Ta3Pd (Cmmm)

The starting structure is a guess, made by putting other elements into another crystal's structure, and relaxing or resizing it with learned potentials.

r2SCAN: meta-GGA DFT (our DFT code), gave the structure
HSE06: hybrid DFT (our DFT code), relaxed for itself
PBEsol: plane-wave DFT (our DFT code), relaxed for itself
PET-OMat-S: machine-learned potential, relaxed for itself

Computing times, on virtual CPUs of a shared AMD EPYC server
Method | k-points | One run
r2SCAN (our DFT code) | 14×14×5 | 70 s on 1 CPU
r2SCAN (VASP) | 14×14×5 | not given
PBEsol (our DFT code) | 14×14×5 | 29 s on 1 CPU
MN12-L (VASP) | 14×14×5 | not given
SCAN (VASP) | 14×14×5 | not given
HSE06 (our DFT code) | 11×11×4 | 42 s on 4 CPUs
PET-OMat-S | n/a | under 1 s on 1 CPU
PBEsol+DMFT (w2dynamics) | 14×14×4 | not given
One run is the wall time to compute the 4-atom cell from scratch, at fixed geometry with those k-points, plus any analysis of its bands, orbitals and charges, which differs between methods. DMFT's k-points and times are for primitive cells, which can have fewer atoms, and one run covers its bands and all the iterations of its loop.

The Fermi velocity is from interpolated bands, which at times puts it 10 to 20% too low. HSE06 tends to make a metal's bands too wide and its moments too large, so a GGA is often nearer to measurement. The density of states is a broadened average over interpolated bands, and can be 20% or more from the value at the Fermi level itself.

Property | r2SCAN | HSE06 | PBEsol | PET-OMat-S
Formation energy (eV/atom) | −0.153 | −0.205 | −0.166 | −0.177
Volume per atom (Å³) | 17.09 | 17.10 | 16.76 | 17.38
Bulk modulus (GPa) | n/a | 209 | 214 | 193
Density of states at E_F (states/eV per atom) | 0.93 | 0.79 | 0.94 | n/a
Shear modulus (GPa) | n/a | 47 | 66 | 58
Debye temperature from elasticity (K) | n/a | 225 | 265 | 251
Highest phonon at Γ (cm⁻¹) | n/a | 177 | 186 | 173
Mean Fermi velocity (10⁵ m/s) | 4.1 | 4.6 | 4.1 | n/a

It has no band gap in r2SCAN, and the states at the Fermi level are mainly Ta d. It has none in HSE06 either. Dynamical mean-field theory (PBEsol+DMFT in w2dynamics; U = 5.1 eV and J = 0.7 eV on Pd d) describes the paramagnet at 600 K. Such results depend on U and J. The paramagnet is a Fermi liquid. It has a mass enhancement of 1.0 and no large unscreened d moment.

At 0 K, PBEsol finds no imaginary vibration at the zone centre.

The crystal is orthorhombic (Cmmm). Its primitive cell in extended XYZ format, in Å:
4
Lattice="1.7369 -2.2203 0 1.7369 2.2203 0 0 0 8.8625" pbc="T T T"
Pd 0 0 4.431
Ta 0 0 0
Ta 1.737 0 2.301
Ta 1.737 0 6.562